Relaxed structures: Pm-3m Ca3SnO(110) on F-43m AlAs(110)

2 cells of Ca3SnO(110) on 3 of AlAs(110), with [1-10] along [1-1-2]; the film is strained by +2.1% and +2.1% in the plane and −0.8% along its normal. The learned potential PET-MAD placed the film on the substrate, for up to three pairs of terminations. DFT then relaxed up to 6 Å on each side of the interface, with the rest of the substrate held and the rest of the film rigid, and the same atoms of each slab alone.

The interface (27 Al, 27 As, 42 Ca, 14 O and 14 Sn atoms), relaxed in r2SCAN+rVV10:
124
Lattice="4.0073 5.6672 0 -8.0146 5.6672 0 0 0 56" pbc="T T F"
As -2.008 4.08 7.598
As 2 4.08 7.598
As -2.008 9.747 7.598
Al -4.011 5.238 8.278
Al -0.003 5.238 8.278
Al -4.011 10.905 8.278
Al -2.003 2.849 9.72
Al 2.004 2.848 9.72
Al -2.003 8.516 9.72
As -0.001 1.425 9.834
As -4.008 7.093 9.834
As -0.001 7.093 9.834
As -2.003 4.222 11.797
As 2.005 4.222 11.797
Al -4.006 5.652 11.836
Al 0.001 5.652 11.836
As -2.003 9.889 11.797
Al -4.006 11.32 11.836
As 0 1.417 13.819
Al -2.004 2.834 13.819
Al 2.004 2.834 13.819
As -4.007 7.084 13.819
As 0 7.084 13.819
Al -2.004 8.501 13.819
Al 0 0 15.823
As -6.011 4.25 15.823
As -2.004 4.25 15.823
As 2.004 4.25 15.823
Al -4.007 5.667 15.823
Al 0 5.667 15.823
As 0 1.417 17.827
Al -2.004 2.834 17.827
Al 2.004 2.834 17.827
As -4.007 7.084 17.827
As 0 7.084 17.827
Al -2.004 8.501 17.827
As -6.038 4.294 19.743
Al -4.009 5.644 19.747
As 1.984 4.223 19.847
Al -0.056 0.039 19.938
As -1.966 4.267 19.86
Al 0.052 5.691 19.861
As -4.068 7.255 21.607
Al -1.899 8.387 21.577
Al -1.929 2.915 21.928
Al 1.831 2.867 21.902
As 0.128 7.08 21.898
As -0.053 1.29 22.131
Al -4.022 5.337 22.936
As -1.918 9.675 23.544
As -1.984 4.561 23.928
As 1.838 4.016 24.036
Al 0.174 5.985 24.184
Al -3.975 10.713 24.245
Ca -0.585 2.359 25.246
Ca -4.593 4.519 25.847
Ca -5.546 7.94 26.701
Sn 0.495 7.448 26.772
Ca -1.588 5.009 26.984
Sn -3.56 10.828 26.959
O 0.238 3.427 27.056
O -3.708 6.246 27.083
Ca -2.598 7.87 28.342
Ca 1.379 4.884 28.459
Ca -0.625 2.083 28.619
Ca -4.666 5.203 28.828
Ca 0.311 7.724 30.202
O -1.68 9.205 30.234
Sn -1.696 4.912 30.284
O 2.323 6.331 30.291
Sn -5.672 7.835 30.285
Ca -3.725 10.573 30.289
Ca -0.692 2.086 31.947
Ca -4.699 4.919 31.947
Ca 1.312 4.919 31.947
Ca -2.696 7.753 31.947
O 0.31 3.503 33.634
Ca -1.694 4.919 33.634
O -3.697 6.336 33.634
Ca -5.701 7.753 33.634
Sn 0.31 7.753 33.634
Sn -3.697 10.587 33.634
Ca -0.692 2.086 35.321
Ca -4.699 4.919 35.321
Ca 1.312 4.919 35.321
Ca -2.696 7.753 35.321
Sn -1.694 4.919 37.008
O 2.313 6.336 37.008
Sn -5.701 7.753 37.008
Ca 0.31 7.753 37.008
O -1.694 9.17 37.008
Ca -3.697 10.587 37.008
Ca -0.692 2.086 38.696
Ca -4.699 4.919 38.696
Ca 1.312 4.919 38.696
Ca -2.696 7.753 38.696
O 0.31 3.503 40.383
Ca -1.694 4.919 40.383
O -3.697 6.336 40.383
Ca -5.701 7.753 40.383
Sn 0.31 7.753 40.383
Sn -3.697 10.587 40.383
Ca -0.692 2.086 42.07
Ca -4.699 4.919 42.07
Ca 1.312 4.919 42.07
Ca -2.696 7.753 42.07
Sn -1.673 4.954 43.722
O 2.313 6.338 43.712
Ca 0.284 7.72 43.743
Sn -5.68 7.788 43.722
O -1.694 9.171 43.712
Ca -3.723 10.553 43.743
Ca -0.647 2.153 45.275
Ca -4.654 4.987 45.275
Ca 1.369 5.001 45.668
Ca -2.638 7.835 45.668
O 0.18 3.331 47.087
Ca -1.663 4.967 47.096
O -3.827 6.165 47.087
Ca -5.67 7.801 47.096
Sn 0.357 7.827 47.073
Sn -3.65 10.661 47.073
Ca -0.883 1.825 48.435
Ca -4.891 4.659 48.435

The strained slab of Pm-3m Ca3SnO(110) alone (42 Ca, 14 O and 14 Sn atoms), relaxed in r2SCAN+rVV10:
70
Lattice="4.0073 5.6672 0 -8.0146 5.6672 0 0 0 36" pbc="T T F"
Ca -0.875 1.866 6.577
Ca -4.88 4.702 6.578
O 0.181 3.361 7.932
Ca -1.657 5 7.932
O -3.826 6.196 7.932
Ca -5.668 7.836 7.932
Sn 0.359 7.861 7.926
Sn -3.648 10.694 7.926
Ca 1.368 5.034 9.348
Ca -2.641 7.866 9.343
Ca -0.636 2.2 9.728
Ca -4.643 5.033 9.728
Sn -1.655 5.01 11.256
O 2.326 6.388 11.282
Sn -5.662 7.843 11.256
Ca 0.299 7.774 11.268
O -1.681 9.223 11.283
Ca -3.707 10.606 11.268
Ca -0.682 2.133 12.939
Ca -4.69 4.966 12.939
Ca 1.321 4.966 12.939
Ca -2.686 7.8 12.939
O 0.319 3.55 14.626
Ca -1.684 4.966 14.626
O -3.688 6.383 14.626
Ca -5.691 7.8 14.626
Sn 0.319 7.8 14.626
Sn -3.688 10.633 14.626
Ca -0.682 2.133 16.314
Ca -4.69 4.966 16.314
Ca 1.321 4.966 16.314
Ca -2.686 7.8 16.314
Sn -1.684 4.966 18.001
O 2.323 6.383 18.001
Sn -5.691 7.8 18.001
Ca 0.319 7.8 18.001
O -1.684 9.217 18.001
Ca -3.688 10.633 18.001
Ca -0.682 2.133 19.688
Ca -4.69 4.966 19.688
Ca 1.321 4.966 19.688
Ca -2.686 7.8 19.688
O 0.319 3.55 21.375
Ca -1.684 4.966 21.375
O -3.688 6.383 21.375
Ca -5.691 7.8 21.375
Sn 0.319 7.8 21.375
Sn -3.688 10.633 21.375
Ca -0.682 2.133 23.062
Ca -4.69 4.966 23.062
Ca 1.321 4.966 23.062
Ca -2.686 7.8 23.062
Sn -1.663 5.001 24.715
O 2.323 6.385 24.705
Sn -5.67 7.835 24.715
Ca 0.294 7.767 24.735
O -1.684 9.218 24.705
Ca -3.714 10.6 24.735
Ca -0.637 2.2 26.268
Ca -4.644 5.033 26.268
Ca 1.379 5.048 26.66
Ca -2.628 7.882 26.66
O 0.19 3.378 28.079
Ca -1.653 5.014 28.088
O -3.817 6.212 28.079
Ca -5.66 7.847 28.088
Sn 0.367 7.874 28.065
Sn -3.641 10.707 28.065
Ca -0.874 1.872 29.427
Ca -4.881 4.705 29.427
